Relaxed structures from a DFT study of the reaction NH3* → NH2* + H* on Mo(110) precovered with 5.3 Cl per nm²

They can include metastable forms and reference structures, such as a clean host or a free molecule. Learned potentials proposed many of the starting structures, and made any amorphous part.

A slab (Cl6Mo64), relaxed in rev-vdW-DF2 with the first 32 atoms held:
70
Lattice="10.9074 0 0 -3.6358 10.2836 0 0 0 22.5" pbc="T T F"
Mo 0 0 6
Mo 2.727 0 6
Mo 5.454 0 6
Mo 8.181 0 6
Mo -0.909 2.571 6
Mo 1.818 2.571 6
Mo 4.545 2.571 6
Mo 7.272 2.571 6
Mo -1.818 5.142 6
Mo 0.909 5.142 6
Mo 3.636 5.142 6
Mo 6.363 5.142 6
Mo -2.727 7.713 6
Mo 0 7.713 6
Mo 2.727 7.713 6
Mo 5.454 7.713 6
Mo 0.909 1.285 8.226
Mo 3.636 1.285 8.226
Mo 6.363 1.285 8.226
Mo 9.089 1.285 8.226
Mo 0 3.856 8.226
Mo 2.727 3.856 8.226
Mo 5.454 3.856 8.226
Mo 8.181 3.856 8.226
Mo -0.909 6.427 8.226
Mo 1.818 6.427 8.226
Mo 4.545 6.427 8.226
Mo 7.272 6.427 8.226
Mo -1.818 8.998 8.226
Mo 0.909 8.998 8.226
Mo 3.636 8.998 8.226
Mo 6.363 8.998 8.226
Mo 2.749 0.008 10.42
Mo 5.472 0.009 10.447
Mo 4.556 2.555 10.411
Mo 2.722 7.717 10.443
Mo 0.001 0.002 10.473
Mo 1.804 2.585 10.471
Mo 7.284 2.552 10.491
Mo 9.991 2.572 10.475
Mo 3.628 5.149 10.486
Mo 6.365 5.128 10.465
Mo 9.087 5.129 10.459
Mo 0.924 5.157 10.484
Mo -2.715 7.705 10.468
Mo 0.01 7.712 10.465
Mo 5.465 7.694 10.488
Mo 4.545 10.273 10.466
Mo 0.954 1.243 12.563
Mo 3.644 1.249 12.598
Mo 6.247 1.366 12.62
Mo 2.819 3.735 12.56
Mo 5.499 3.83 12.649
Mo 8.187 3.895 12.605
Mo -0.913 6.436 12.598
Mo 4.438 6.523 12.622
Mo -1.85 9.017 12.629
Mo 0.844 8.991 12.569
Mo 3.702 8.971 12.634
Mo 6.34 9.043 12.62
Mo 9.17 1.214 12.725
Mo -0.005 3.866 12.699
Mo 1.849 6.4 12.749
Mo 7.357 6.368 12.733
Cl 5.639 5.495 14.544
Cl 7.408 0.34 14.556
Cl 9.377 3.047 14.589
Cl 1.687 4.524 14.566
Cl 0.446 7.488 14.562
Cl 7.635 8.217 14.576
